Relaxed point defects in Ta5Ru4O18 (P42/mnm)

Each is one defect in a periodic cell, named by the atoms that it adds and removes. Nearby atoms may have rearranged, and its site needn't be the most stable one. Unless it was free, the lattice is the bulk crystal's, which may come from another functional.

One O vacancy (O143Ru32Ta40, net moment 24 μB), relaxed in r2SCAN:
215
Lattice="9.5792 0 0 0 9.5792 0 0 0 26.4422" pbc="T T T"
O 6.232 1.437 0.006
O 3.344 3.344 0.028
O 8.135 3.343 0.007
Ta 9.575 4.786 0.006
O 1.437 6.232 0.006
O 6.231 6.231 0.03
O 3.343 8.135 0.007
Ta 4.786 9.575 0.006
Ta 4.79 4.79 0.149
O 8.641 0.938 1.43
O 3.792 0.966 1.418
O 5.831 3.741 1.405
O 0.966 3.792 1.418
O 3.741 5.831 1.405
O 8.606 5.781 1.42
O 0.938 8.641 1.43
O 5.781 8.606 1.42
Ta 7.248 2.322 1.648
Ta 2.372 2.372 1.639
Ta 2.322 7.248 1.648
Ta 7.205 7.205 1.645
O 1.387 1.387 2.932
O 6.172 1.371 2.908
O 3.399 3.399 2.867
O 8.193 3.397 2.911
Ru 4.786 4.786 2.9
O 1.371 6.172 2.908
O 6.175 6.175 2.87
O 3.397 8.193 2.911
O 8.197 8.197 2.931
Ru 9.575 4.784 3.015
Ru 4.784 9.575 3.015
Ru 0 0 3.063
Ru 2.41 2.41 4.367
Ru 7.147 2.415 4.354
O 5.716 3.833 4.428
O 3.833 5.716 4.428
Ru 2.415 7.147 4.354
Ru 7.172 7.172 4.356
O 3.793 1.006 4.47
O 8.544 1.023 4.478
O 1.006 3.793 4.47
O 8.573 5.786 4.462
O 1.023 8.544 4.478
O 5.786 8.573 4.462
Ta 9.564 4.783 5.794
Ta 4.783 9.564 5.794
Ta 9.568 9.568 5.767
O 1.412 1.412 5.881
O 6.203 1.427 5.929
O 8.12 3.382 5.903
Ta 4.826 4.826 5.892
O 1.427 6.203 5.929
O 6.222 6.222 5.938
O 3.382 8.12 5.903
O 8.153 8.153 5.92
O 3.353 3.353 5.992
O 3.756 0.895 7.339
O 8.687 1.018 7.339
O 0.895 3.756 7.339
O 5.775 3.796 7.31
O 3.796 5.775 7.31
O 8.615 5.777 7.307
O 5.777 8.615 7.307
O 1.018 8.687 7.339
Ta 2.356 2.356 7.398
Ta 7.222 2.356 7.441
Ta 2.356 7.222 7.441
Ta 7.231 7.231 7.497
O 3.355 3.355 8.731
O 6.185 1.39 8.768
O 8.145 3.428 8.773
O 1.39 6.185 8.768
O 6.197 6.197 8.789
O 3.428 8.145 8.773
O 8.218 8.218 8.794
Ru 4.771 4.771 8.865
Ru 9.554 4.8 8.876
Ru 4.8 9.554 8.876
Ru 0.174 0.174 8.954
Ru 2.264 2.264 10.016
Ru 7.173 2.405 10.22
Ru 2.405 7.173 10.22
O 3.706 0.956 10.258
O 8.594 1.09 10.322
O 0.956 3.706 10.258
O 5.764 3.758 10.322
O 3.758 5.764 10.322
O 8.58 5.811 10.343
Ru 7.194 7.194 10.275
O 1.09 8.594 10.322
O 5.811 8.58 10.343
Ta 4.759 0.027 11.562
Ta 0.077 0.077 11.554
Ta 4.713 4.713 11.597
Ta 0.027 4.759 11.562
O 6.171 1.43 11.804
O 1.454 1.454 11.786
O 3.35 3.35 11.831
O 8.156 3.391 11.809
O 1.43 6.171 11.804
O 6.164 6.164 11.801
O 3.391 8.156 11.809
O 8.219 8.219 11.795
Ta 7.19 7.19 13.091
O 3.837 0.946 13.225
O 8.624 0.959 13.208
Ta 7.19 2.39 13.215
O 0.946 3.837 13.225
O 5.747 3.846 13.226
O 3.846 5.747 13.226
O 8.633 5.741 13.188
Ta 2.39 7.19 13.215
O 0.959 8.624 13.208
O 5.741 8.633 13.188
Ta 2.412 2.412 13.311
O 1.367 1.367 14.604
O 6.21 1.404 14.627
O 3.426 3.426 14.625
O 8.156 3.386 14.627
O 1.404 6.21 14.627
O 6.246 6.246 14.63
O 8.135 8.135 14.626
O 3.386 8.156 14.627
Ta 9.56 4.808 14.842
Ta 9.531 9.531 14.846
Ta 4.808 9.56 14.842
Ta 4.853 4.853 14.857
O 3.781 1.006 16.08
O 8.567 1.003 16.115
Ru 2.393 2.393 16.136
O 1.006 3.781 16.08
O 5.812 3.784 16.117
O 3.784 5.812 16.117
O 8.567 5.804 16.128
O 1.003 8.567 16.115
O 5.804 8.567 16.128
Ru 7.185 2.393 16.222
Ru 2.393 7.185 16.222
Ru 7.188 7.188 16.255
Ru 0.016 0.016 17.571
Ru 4.781 0.008 17.559
O 3.363 3.363 17.641
Ru 0.008 4.781 17.559
Ru 4.776 4.776 17.557
O 1.429 1.429 17.65
O 6.181 1.396 17.673
O 8.187 3.393 17.673
O 1.396 6.181 17.673
O 6.164 6.164 17.674
O 3.393 8.187 17.673
O 8.205 8.205 17.684
Ta 2.401 2.401 19.043
Ta 7.164 2.415 19.005
Ta 2.415 7.164 19.005
Ta 7.181 7.181 18.977
O 3.828 0.973 19.136
O 8.608 0.986 19.135
O 0.973 3.828 19.136
O 5.742 3.821 19.13
O 3.821 5.742 19.13
O 8.607 5.75 19.121
O 0.986 8.608 19.135
O 5.75 8.607 19.121
O 1.419 1.419 20.515
O 6.231 1.413 20.534
O 3.369 3.369 20.535
O 8.155 3.356 20.534
O 1.413 6.231 20.534
O 6.223 6.223 20.539
O 8.146 8.146 20.522
O 3.356 8.155 20.534
Ta 9.562 9.562 20.607
Ta 4.807 4.807 20.689
Ta 9.574 4.793 20.655
Ta 4.793 9.574 20.655
O 3.787 0.996 21.985
O 8.62 0.957 22.022
O 0.996 3.787 21.985
O 5.813 3.766 21.982
O 3.766 5.813 21.982
O 8.579 5.792 21.992
O 0.957 8.62 22.022
O 5.792 8.579 21.992
Ru 2.385 2.385 22.091
Ru 7.202 2.375 22.101
Ru 2.375 7.202 22.101
Ru 7.192 7.192 22.104
Ru 4.788 4.788 23.402
Ru 9.578 4.787 23.441
Ru 4.787 9.578 23.441
Ru 0 0 23.544
O 6.165 1.387 23.547
O 3.405 3.405 23.526
O 8.188 3.411 23.548
O 1.387 6.165 23.547
O 6.168 6.168 23.53
O 3.411 8.188 23.548
O 1.391 1.391 23.582
O 8.191 8.191 23.587
Ta 2.415 2.415 24.815
Ta 7.115 2.46 24.809
Ta 2.46 7.115 24.809
Ta 7.163 7.163 24.814
O 3.818 0.994 25.038
O 8.54 1.039 25.049
O 0.994 3.818 25.038
O 5.727 3.847 25.031
O 3.847 5.727 25.031
O 8.581 5.757 25.037
O 1.039 8.54 25.049
O 5.757 8.581 25.037
Ta 9.577 9.577 26.315
O 1.443 1.443 26.427
O 8.134 8.134 26.429
